Relaxed structures: Al

In pure Al, one Al atom in 48 was replaced by Zn, Ga or Pb. All runs used one cell of 48 atoms, in which the atoms and the lattice relaxed.

Al (P63/mmc), relaxed in r2SCAN+SOC (our DFT code):
{"group": "P6_3/mmc", "cell": {"a": 2.808, "c": 4.686}, "sites": [["Al", "2c", "1/3", "2/3", 0.25]]}

Zn substituting for Al in Al (P63/mmc), 1 in 48, relaxed in r2SCAN (our DFT code):
{"group": "P-62m", "cell": {"a": 9.72, "c": 9.379}, "sites": [["Al", "1b", 0, 0, 0.5], ["Al", "2c", "1/3", "2/3", 0], ["Al", "2d", "1/3", "2/3", 0.5], ["Al", "3f", 0, 0.5003, 0], ["Al", "3g", 0, 0.4999, 0.5], ["Al", "6i", 0, 0.1663, 0.2492], ["Al", "6i", 0, 0.667, 0.2497], ["Al", "6j", 0.1659, 0.3321, 0], ["Al", "6k", 0.1666, 0.8333, 0.5], ["Al", "12l", 0.1665, 0.5, 0.2498], ["Zn", "1a", 0, 0, 0]]}

Zn substituting for Al in Al (P63/mmc), 1 in 48, relaxed in PBEsol (our DFT code):
{"group": "P-62m", "cell": {"a": 9.761, "c": 9.47}, "sites": [["Al", "1a", 0, 0, 0], ["Al", "2c", "1/3", "2/3", 0], ["Al", "2d", "1/3", "2/3", 0.5], ["Al", "3f", 0, 0.5001, 0], ["Al", "3g", 0, 0.4997, 0.5], ["Al", "6i", 0, 0.3329, 0.2503], ["Al", "6i", 0, 0.8339, 0.2511], ["Al", "6j", 0.1666, 0.3332, 0], ["Al", "6k", 0.1657, 0.834, 0.5], ["Al", "12l", 0.1665, 0.6665, 0.2502], ["Zn", "1b", 0, 0, 0.5]]}

Zn substituting for Al in Al (P63/mmc), 1 in 48, relaxed in r2SCAN+SOC (our DFT code):
{"group": "P-62m", "cell": {"a": 9.714, "c": 9.381}, "sites": [["Al", "1b", 0, 0, 0.5], ["Al", "2c", "1/3", "2/3", 0], ["Al", "2d", "1/3", "2/3", 0.5], ["Al", "3f", 0, 0.5003, 0], ["Al", "3g", 0, 0.4999, 0.5], ["Al", "6i", 0, 0.1663, 0.2491], ["Al", "6i", 0, 0.6669, 0.2496], ["Al", "6j", 0.1658, 0.332, 0], ["Al", "6k", 0.1666, 0.8333, 0.5], ["Al", "12l", 0.1665, 0.4999, 0.2497], ["Zn", "1a", 0, 0, 0]]}

Zn substituting for Al in Al (P63/mmc), 1 in 48, relaxed in HSE06 (our DFT code):
{"group": "P-62m", "cell": {"a": 9.786, "c": 9.501}, "sites": [["Al", "1b", 0, 0, 0.5], ["Al", "2c", "1/3", "2/3", 0], ["Al", "2d", "1/3", "2/3", 0.5], ["Al", "3f", 0, 0.5006, 0], ["Al", "3g", 0, 0.4999, 0.5], ["Al", "6i", 0, 0.1666, 0.2495], ["Al", "6i", 0, 0.6673, 0.2495], ["Al", "6j", 0.1658, 0.3326, 0], ["Al", "6k", 0.1666, 0.8333, 0.5], ["Al", "12l", 0.1664, 0.5001, 0.2499], ["Zn", "1a", 0, 0, 0]]}

Ga substituting for Al in Al (P63/mmc), 1 in 48, relaxed in r2SCAN (our DFT code):
{"group": "P-62m", "cell": {"a": 9.736, "c": 9.377}, "sites": [["Al", "1a", 0, 0, 0], ["Al", "2c", "1/3", "2/3", 0], ["Al", "2d", "1/3", "2/3", 0.5], ["Al", "3f", 0, 0.4998, 0], ["Al", "3g", 0, 0.4999, 0.5], ["Al", "6i", 0, 0.3327, 0.2502], ["Al", "6i", 0, 0.8329, 0.2491], ["Al", "6j", 0.1667, 0.3335, 0], ["Al", "6k", 0.1668, 0.8327, 0.5], ["Al", "12l", 0.1666, 0.6662, 0.2499], ["Ga", "1b", 0, 0, 0.5]]}

Ga substituting for Al in Al (P63/mmc), 1 in 48, relaxed in PBEsol (our DFT code):
{"group": "P-62m", "cell": {"a": 9.785, "c": 9.466}, "sites": [["Al", "1a", 0, 0, 0], ["Al", "2c", "1/3", "2/3", 0], ["Al", "2d", "1/3", "2/3", 0.5], ["Al", "3f", 0, 0.5003, 0], ["Al", "3g", 0, 0.5003, 0.5], ["Al", "6i", 0, 0.1671, 0.2492], ["Al", "6i", 0, 0.6674, 0.2503], ["Al", "6j", 0.1667, 0.8332, 0], ["Al", "6k", 0.1666, 0.3339, 0.5], ["Al", "12l", 0.1665, 0.5004, 0.2498], ["Ga", "1b", 0, 0, 0.5]]}

Ga substituting for Al in Al (P63/mmc), 1 in 48, relaxed in r2SCAN+SOC (our DFT code):
{"group": "P-62m", "cell": {"a": 9.732, "c": 9.381}, "sites": [["Al", "1b", 0, 0, 0.5], ["Al", "2c", "1/3", "2/3", 0], ["Al", "2d", "1/3", "2/3", 0.5], ["Al", "3f", 0, 0.5001, 0], ["Al", "3g", 0, 0.5003, 0.5], ["Al", "6i", 0, 0.1671, 0.2509], ["Al", "6i", 0, 0.6673, 0.2497], ["Al", "6j", 0.1668, 0.3341, 0], ["Al", "6k", 0.1667, 0.8332, 0.5], ["Al", "12l", 0.1666, 0.5004, 0.2502], ["Ga", "1a", 0, 0, 0]]}

Ga substituting for Al in Al (P63/mmc), 1 in 48, relaxed in HSE06 (our DFT code):
{"group": "P-62m", "cell": {"a": 9.807, "c": 9.5}, "sites": [["Al", "1a", 0, 0, 0], ["Al", "2c", "1/3", "2/3", 0], ["Al", "2d", "1/3", "2/3", 0.5], ["Al", "3f", 0, 0.4997, 0], ["Al", "3g", 0, 0.4996, 0.5], ["Al", "6i", 0, 0.3325, 0.2504], ["Al", "6i", 0, 0.8327, 0.249], ["Al", "6j", 0.1667, 0.3336, 0], ["Al", "6k", 0.1667, 0.8324, 0.5], ["Al", "12l", 0.1665, 0.666, 0.2498], ["Ga", "1b", 0, 0, 0.5]]}

Pb substituting for Al in Al (P63/mmc), 1 in 48, relaxed in r2SCAN (our DFT code):
{"group": "P-62m", "cell": {"a": 9.82, "c": 9.422}, "sites": [["Al", "1a", 0, 0, 0], ["Al", "2c", "1/3", "2/3", 0], ["Al", "2d", "1/3", "2/3", 0.5], ["Al", "3f", 0, 0.499, 0], ["Al", "3g", 0, 0.4978, 0.5], ["Al", "6i", 0, 0.331, 0.2514], ["Al", "6i", 0, 0.8264, 0.2395], ["Al", "6j", 0.1672, 0.3365, 0], ["Al", "6k", 0.1708, 0.8243, 0.5], ["Al", "12l", 0.1664, 0.6634, 0.2487], ["Pb", "1b", 0, 0, 0.5]]}

Pb substituting for Al in Al (P63/mmc), 1 in 48, relaxed in PBEsol (our DFT code):
{"group": "P-62m", "cell": {"a": 9.859, "c": 9.524}, "sites": [["Al", "1a", 0, 0, 0], ["Al", "2c", "1/3", "2/3", 0], ["Al", "2d", "1/3", "2/3", 0.5], ["Al", "3f", 0, 0.5009, 0], ["Al", "3g", 0, 0.5028, 0.5], ["Al", "6i", 0, 0.1731, 0.2394], ["Al", "6i", 0, 0.6692, 0.2517], ["Al", "6j", 0.167, 0.8306, 0], ["Al", "6k", 0.1702, 0.3462, 0.5], ["Al", "12l", 0.1662, 0.5029, 0.2487], ["Pb", "1b", 0, 0, 0.5]]}

Pb substituting for Al in Al (P63/mmc), 1 in 48, relaxed in AM05 (VASP):
{"group": "P-62m", "cell": {"a": 9.846, "c": 9.479}, "sites": [["Al", "1a", 0, 0, 0], ["Al", "2c", "1/3", "2/3", 0], ["Al", "2d", "1/3", "2/3", 0.5], ["Al", "3f", 0, 0.4992, 0], ["Al", "3g", 0, 0.4977, 0.5], ["Al", "6i", 0, 0.3309, 0.2514], ["Al", "6i", 0, 0.8269, 0.24], ["Al", "6j", 0.1671, 0.3363, 0], ["Al", "6k", 0.1704, 0.8247, 0.5], ["Al", "12l", 0.1663, 0.6634, 0.2488], ["Pb", "1b", 0, 0, 0.5]]}

Pb substituting for Al in Al (P63/mmc), 1 in 48, relaxed in r2SCAN+SOC (our DFT code):
{"group": "P-62m", "cell": {"a": 9.811, "c": 9.43}, "sites": [["Al", "1b", 0, 0, 0.5], ["Al", "2c", "1/3", "2/3", 0], ["Al", "2d", "1/3", "2/3", 0.5], ["Al", "3f", 0, 0.5021, 0], ["Al", "3g", 0, 0.5007, 0.5], ["Al", "6i", 0, 0.1734, 0.2604], ["Al", "6i", 0, 0.669, 0.2487], ["Al", "6j", 0.1707, 0.3461, 0], ["Al", "6k", 0.167, 0.8305, 0.5], ["Al", "12l", 0.1663, 0.5029, 0.2512], ["Pb", "1a", 0, 0, 0]]}

Pb substituting for Al in Al (P63/mmc), 1 in 48, relaxed in HSE06 (our DFT code):
{"group": "P-62m", "cell": {"a": 9.886, "c": 9.558}, "sites": [["Al", "1a", 0, 0, 0], ["Al", "2c", "1/3", "2/3", 0], ["Al", "2d", "1/3", "2/3", 0.5], ["Al", "3f", 0, 0.4988, 0], ["Al", "3g", 0, 0.4967, 0.5], ["Al", "6i", 0, 0.3305, 0.2519], ["Al", "6i", 0, 0.8267, 0.2391], ["Al", "6j", 0.167, 0.3365, 0], ["Al", "6k", 0.17, 0.8233, 0.5], ["Al", "12l", 0.1661, 0.6631, 0.2485], ["Pb", "1b", 0, 0, 0.5]]}
